Relaxed crystal structures

LiCuF6 (R-3), relaxed in r2SCAN:
{"group": "R-3", "cell": {"a": 4.816, "c": 13.004}, "sites": [["Li", "3b", 0, 0, 0.5], ["Cu", "3a", 0, 0, 0], ["F", "18f", 0.0071, 0.3016, 0.0786]]}

CsAgF6 (R-3m), relaxed in r2SCAN:
{"group": "R-3m", "cell": {"a": 7.981, "c": 7.932}, "sites": [["Cs", "3a", 0, 0, 0], ["Ag", "3b", 0, 0, 0.5], ["F", "18h", 0.1106, 0.2212, 0.6404]]}

TlOF (R-3m), relaxed in r2SCAN:
{"group": "R-3m", "cell": {"a": 3.749, "c": 19.618}, "sites": [["Tl", "6c", 0, 0, 0.2432], ["O", "6c", 0, 0, 0.1189], ["F", "6c", 0, 0, 0.3674]]}

LiAgF4 (I-4), relaxed in r2SCAN:
{"group": "I-4", "cell": {"a": 5.86, "c": 4.931}, "sites": [["Ag", "2a", 0, 0, 0], ["Li", "2c", 0, 0.5, 0.25], ["F", "8g", 0.138, 0.2965, 0.0091]]}

KAgF4 (P4/mmm), relaxed in PBE:
{"group": "P4/mmm", "cell": {"a": 5.706, "c": 3.733}, "sites": [["Ag", "1a", 0, 0, 0], ["K", "1d", 0.5, 0.5, 0.5], ["F", "4j", 0.2392, 0.2392, 0]]}

KAgF6 (R-3m), relaxed in r2SCAN:
{"group": "R-3m", "cell": {"a": 7.583, "c": 7.163}, "sites": [["K", "3a", 0, 0, 0], ["Ag", "3b", 0, 0, 0.5], ["F", "18h", 0.1152, 0.2304, 0.6585]]}

LiAgF6 (Fm-3m), relaxed in PBE:
{"group": "Fm-3m", "cell": {"a": 7.968}, "sites": [["Ag", "4a", 0, 0, 0], ["Li", "4b", 0.5, 0.5, 0.5], ["F", "24e", 0.2398, 0, 0]]}

AgF3 (Cmmm), relaxed in PBE:
{"group": "Cmmm", "cell": {"a": 6.304, "b": 5.06, "c": 4.055}, "sites": [["Ag", "2a", 0, 0, 0], ["F", "2d", 0, 0, 0.5], ["F", "4g", 0.3059, 0, 0]]}

KAsF6 (R-3m), relaxed in PBE:
{"group": "R-3m", "cell": {"a": 7.664, "c": 7.423}, "sites": [["K", "3a", 0, 0, 0], ["As", "3b", 0, 0, 0.5], ["F", "18h", 0.1079, 0.8921, 0.6395]]}
